Relaxed surfaces of SrBePF (P4/nmm)

Miller indices refer to the conventional cell with roughly a = 3.9 Å, c = 9.0 Å. A slab's termination, or an adsorbate's site, needn't be the most stable one. Unless it was free, the lattice is the bulk crystal's, which may come from another functional.

A (102) slab (6 Be, 6 F, 6 P and 6 Sr atoms), relaxed in r2SCAN:
24
Lattice="3.8304 0 0 0 11.7492 0 0 0 22.6605" pbc="T T F"
F 0.958 4.004 7.471
Be 0.958 9.787 8.14
Sr 0.958 1.617 8.204
Sr 2.873 5.21 8.478
P 0.958 7.704 8.46
P 2.873 10.808 8.453
F 2.873 2.772 9.014
Be 2.873 8.579 9.262
F 0.958 1.494 10.564
Be 0.958 7.384 10.675
P 0.958 5.185 11.129
Sr 0.958 10.818 11.146
Sr 2.873 2.69 11.515
P 2.873 8.323 11.532
Be 2.873 6.125 11.986
F 2.873 0.265 12.097
Be 0.958 4.929 13.399
F 0.958 10.736 13.646
P 0.958 2.7 14.208
P 2.873 5.804 14.2
Sr 0.958 8.299 14.183
Sr 2.873 0.142 14.456
Be 2.873 3.721 14.52
F 2.873 9.504 15.189

A (102) slab with H added as an adsorbate (12 Be, 12 F, 1 H, 12 P and 12 Sr atoms), relaxed in r2SCAN with the first 24 atoms held:
49
Lattice="7.6608 0 0 0 11.7492 0 0 0 22.6605" pbc="T T F"
F 0.958 4.004 6.221
F 4.788 4.004 6.221
Be 0.958 9.787 6.89
Be 4.788 9.787 6.89
Sr 0.958 1.617 6.954
Sr 4.788 1.617 6.954
Sr 2.873 5.21 7.228
Sr 6.703 5.21 7.228
P 0.958 7.704 7.21
P 4.788 7.704 7.21
P 2.873 10.808 7.203
P 6.703 10.808 7.203
F 2.873 2.772 7.764
F 6.703 2.772 7.764
Be 2.873 8.579 8.012
Be 6.703 8.579 8.012
F 0.958 1.494 9.314
F 4.788 1.494 9.314
Be 0.958 7.384 9.425
Be 4.788 7.384 9.425
P 0.958 5.185 9.879
P 4.788 5.185 9.879
Sr 0.958 10.818 9.896
Sr 4.788 10.818 9.896
Sr 2.872 2.63 10.296
Sr 6.704 2.63 10.296
P 2.874 8.321 10.26
P 6.701 8.321 10.26
Be 2.869 6.154 10.764
Be 6.707 6.154 10.763
F 2.867 0.243 10.865
F 6.709 0.243 10.866
Be 0.958 4.857 12.087
Be 4.788 4.851 12.117
F 0.957 10.613 12.285
F 4.788 10.728 12.419
P 4.788 2.745 12.912
P 0.957 2.782 12.854
P 2.874 5.834 12.947
P 6.701 5.834 12.947
Sr 4.788 8.329 12.941
Sr 0.957 8.34 13.111
Be 2.868 3.766 13.265
Be 6.708 3.767 13.265
Sr 2.774 0.062 13.367
Sr 6.802 0.061 13.368
F 2.921 9.391 13.945
F 6.655 9.391 13.945
H 0.958 11.739 14.84

A (102) slab with H added as an adsorbate (12 Be, 12 F, 1 H, 12 P and 12 Sr atoms, net moment 1 μB), relaxed in r2SCAN with the first 24 atoms held:
49
Lattice="7.6608 0 0 0 11.7492 0 0 0 22.6605" pbc="T T F"
F 0.958 4.004 6.221
F 4.788 4.004 6.221
Be 0.958 9.787 6.89
Be 4.788 9.787 6.89
Sr 0.958 1.617 6.954
Sr 4.788 1.617 6.954
Sr 2.873 5.21 7.228
Sr 6.703 5.21 7.228
P 0.958 7.704 7.21
P 4.788 7.704 7.21
P 2.873 10.808 7.203
P 6.703 10.808 7.203
F 2.873 2.772 7.764
F 6.703 2.772 7.764
Be 2.873 8.579 8.012
Be 6.703 8.579 8.012
F 0.958 1.494 9.314
F 4.788 1.494 9.314
Be 0.958 7.384 9.425
Be 4.788 7.384 9.425
P 0.958 5.185 9.879
P 4.788 5.185 9.879
Sr 0.958 10.818 9.896
Sr 4.788 10.818 9.896
Sr 2.875 2.677 10.283
Sr 6.702 2.676 10.282
P 2.872 8.319 10.283
P 6.703 8.319 10.283
Be 2.884 6.13 10.727
Be 6.691 6.13 10.726
F 2.87 0.265 10.861
F 6.705 0.264 10.861
Be 4.787 4.907 12.137
Be 0.957 5.062 12.074
F 0.957 10.691 12.363
F 4.787 10.706 12.399
P 2.865 5.788 12.945
P 6.71 5.788 12.945
Sr 4.787 8.282 12.934
P 4.788 2.695 12.955
Sr 0.957 8.292 12.957
P 0.957 2.685 13.068
Sr 2.855 0.089 13.248
Sr 6.72 0.087 13.248
Be 2.883 3.711 13.297
Be 6.692 3.711 13.295
F 2.878 9.451 13.941
F 6.696 9.45 13.94
H 0.957 1.381 14.205

A (102) slab with H added as an adsorbate (12 Be, 12 F, 1 H, 12 P and 12 Sr atoms, net moment 1 μB), relaxed in r2SCAN with the first 24 atoms held:
49
Lattice="7.6608 0 0 0 11.7492 0 0 0 22.6605" pbc="T T F"
F 0.958 4.004 6.221
F 4.788 4.004 6.221
Be 0.958 9.787 6.89
Be 4.788 9.787 6.89
Sr 0.958 1.617 6.954
Sr 4.788 1.617 6.954
Sr 2.873 5.21 7.228
Sr 6.703 5.21 7.228
P 0.958 7.704 7.21
P 4.788 7.704 7.21
P 2.873 10.808 7.203
P 6.703 10.808 7.203
F 2.873 2.772 7.764
F 6.703 2.772 7.764
Be 2.873 8.579 8.012
Be 6.703 8.579 8.012
F 0.958 1.494 9.314
F 4.788 1.494 9.314
Be 0.958 7.384 9.425
Be 4.788 7.384 9.425
P 0.958 5.185 9.879
P 4.788 5.185 9.879
Sr 0.958 10.818 9.896
Sr 4.788 10.818 9.896
Sr 2.872 2.694 10.28
Sr 6.703 2.668 10.263
P 2.873 8.33 10.284
P 6.703 8.319 10.286
Be 6.703 6.122 10.736
Be 2.873 6.15 10.687
F 6.703 0.248 10.841
F 2.873 0.252 10.846
Be 0.933 4.84 12.143
Be 4.812 4.841 12.142
F 0.954 10.713 12.388
F 4.791 10.713 12.389
P 2.873 5.674 12.863
Sr 0.949 8.298 12.923
Sr 4.797 8.298 12.922
P 0.935 2.644 12.957
P 4.81 2.644 12.954
P 6.703 5.764 12.95
Sr 2.872 0.134 13.206
Sr 6.703 0.128 13.207
Be 2.872 3.62 13.206
Be 6.702 3.669 13.289
H 2.877 6.774 13.943
F 2.873 9.515 13.919
F 6.704 9.467 13.931

A (102) slab with H added as an adsorbate (12 Be, 12 F, 1 H, 12 P and 12 Sr atoms), relaxed in r2SCAN with the first 24 atoms held:
49
Lattice="7.6608 0 0 0 11.7492 0 0 0 22.6605" pbc="T T F"
F 0.958 4.004 6.221
F 4.788 4.004 6.221
Be 0.958 9.787 6.89
Be 4.788 9.787 6.89
Sr 0.958 1.617 6.954
Sr 4.788 1.617 6.954
Sr 2.873 5.21 7.228
Sr 6.703 5.21 7.228
P 0.958 7.704 7.21
P 4.788 7.704 7.21
P 2.873 10.808 7.203
P 6.703 10.808 7.203
F 2.873 2.772 7.764
F 6.703 2.772 7.764
Be 2.873 8.579 8.012
Be 6.703 8.579 8.012
F 0.958 1.494 9.314
F 4.788 1.494 9.314
Be 0.958 7.384 9.425
Be 4.788 7.384 9.425
P 0.958 5.185 9.879
P 4.788 5.185 9.879
Sr 0.958 10.818 9.896
Sr 4.788 10.818 9.896
Sr 6.703 2.665 10.247
Sr 2.873 2.683 10.319
P 2.873 8.324 10.282
P 6.703 8.322 10.287
F 6.703 0.225 10.826
Be 2.873 6.145 10.785
Be 6.703 6.144 10.778
F 2.873 0.253 10.861
Be 0.972 4.812 12.144
Be 4.774 4.812 12.144
F 0.972 10.739 12.412
F 4.774 10.739 12.412
P 0.907 2.677 12.823
P 4.839 2.677 12.823
P 2.873 5.781 12.948
P 6.703 5.783 12.958
Sr 0.968 8.309 12.976
Sr 4.778 8.309 12.976
Sr 2.873 0.185 13.243
Sr 6.703 0.151 13.192
Be 6.703 3.681 13.228
Be 2.872 3.691 13.648
F 6.703 9.493 13.939
F 2.873 9.516 13.96
H 2.874 3.379 15.006

A (102) slab with H added as an adsorbate (12 Be, 12 F, 1 H, 12 P and 12 Sr atoms, net moment 1 μB), relaxed in r2SCAN with the first 24 atoms held:
49
Lattice="7.6608 0 0 0 11.7492 0 0 0 22.6605" pbc="T T F"
F 0.958 4.004 6.221
F 4.788 4.004 6.221
Be 0.958 9.787 6.89
Be 4.788 9.787 6.89
Sr 0.958 1.617 6.954
Sr 4.788 1.617 6.954
Sr 2.873 5.21 7.228
Sr 6.703 5.21 7.228
P 0.958 7.704 7.21
P 4.788 7.704 7.21
P 2.873 10.808 7.203
P 6.703 10.808 7.203
F 2.873 2.772 7.764
F 6.703 2.772 7.764
Be 2.873 8.579 8.012
Be 6.703 8.579 8.012
F 0.958 1.494 9.314
F 4.788 1.494 9.314
Be 0.958 7.384 9.425
Be 4.788 7.384 9.425
P 0.958 5.185 9.879
P 4.788 5.185 9.879
Sr 0.958 10.818 9.896
Sr 4.788 10.818 9.896
Sr 6.703 2.676 10.234
Sr 2.873 2.693 10.306
P 2.873 8.325 10.281
P 6.703 8.324 10.285
F 6.703 0.237 10.829
Be 2.873 6.138 10.755
Be 6.703 6.138 10.766
F 2.873 0.264 10.862
Be 0.962 4.855 12.165
Be 4.784 4.855 12.165
F 0.973 10.742 12.409
F 4.773 10.742 12.409
P 0.902 2.68 12.834
P 4.844 2.681 12.834
P 2.873 5.777 12.938
P 6.703 5.795 12.957
Sr 0.965 8.302 12.962
Sr 4.78 8.302 12.962
Sr 6.703 0.141 13.193
Sr 2.873 0.184 13.24
Be 6.703 3.691 13.215
Be 2.872 3.678 13.528
F 6.703 9.495 13.936
F 2.873 9.513 13.955
H 2.873 3.218 14.862
